Relaxed structures: Fm-3m Ag(100) on P4/nmm ThOSe(001)

2 cells of Ag(100) on 1 of ThOSe(001), with [010] along [100]; the film is strained by −1.3% and −1.3% in the plane and +1.8% along its normal. The learned potential PET-MAD placed the film on the substrate, for up to three pairs of terminations. DFT then relaxed up to 6 Å on each side of the interface, with the rest of the substrate held and the rest of the film rigid, and the same atoms of each slab alone.

The interface (Ag12O8Se8Th8), relaxed in r2SCAN+rVV10:
36
Lattice="4.0301 0 0 0 4.0301 0 0 0 51.84" pbc="T T F"
Se 2.012 0.003 6.519
Th 0 2.014 7.803
O 2.018 2.016 9.099
O 0.004 4.029 9.098
Th 2.015 0.001 10.42
Se 0 2.015 11.628
Se 2.015 0 13.57
Th 0 2.015 14.794
O 0 0 16.12
O 2.015 2.015 16.12
Th 2.015 0 17.446
Se 0 2.015 18.669
Se 2.015 0 20.611
Th 0 2.015 21.835
O 0 0 23.161
O 2.015 2.015 23.161
Th 2.015 0 24.488
Se 0 2.015 25.711
Se 2.015 0 27.653
Th 0 2.015 28.832
O 0.001 0.001 30.187
O 2.016 2.016 30.187
Th 2.016 0.001 31.47
Se 0.001 2.016 32.767
Ag 4.016 0.009 35.021
Ag 2.002 2.025 35.021
Ag 2.002 0.01 37.063
Ag 4.016 2.025 37.123
Ag 4.017 0.011 39.168
Ag 2.001 2.026 39.168
Ag 2.002 0.011 41.248
Ag 4.017 2.026 41.248
Ag 4.014 0.009 43.334
Ag 1.999 2.024 43.334
Ag 1.998 0.01 45.38
Ag 4.013 2.025 45.38

The strained slab of Fm-3m Ag(100) alone (Ag12), relaxed in r2SCAN+rVV10:
12
Lattice="4.0301 0 0 0 4.0301 0 0 0 24" pbc="T T F"
Ag 4.014 0.013 6.829
Ag 1.999 2.028 6.829
Ag 1.999 0.012 8.876
Ag 4.014 2.027 8.876
Ag 4.016 0.013 10.961
Ag 2.001 2.027 10.961
Ag 2.003 0.013 13.039
Ag 4.018 2.028 13.039
Ag 4.015 0.011 15.125
Ag 2 2.026 15.125
Ag 1.999 0.012 17.171
Ag 4.014 2.027 17.171
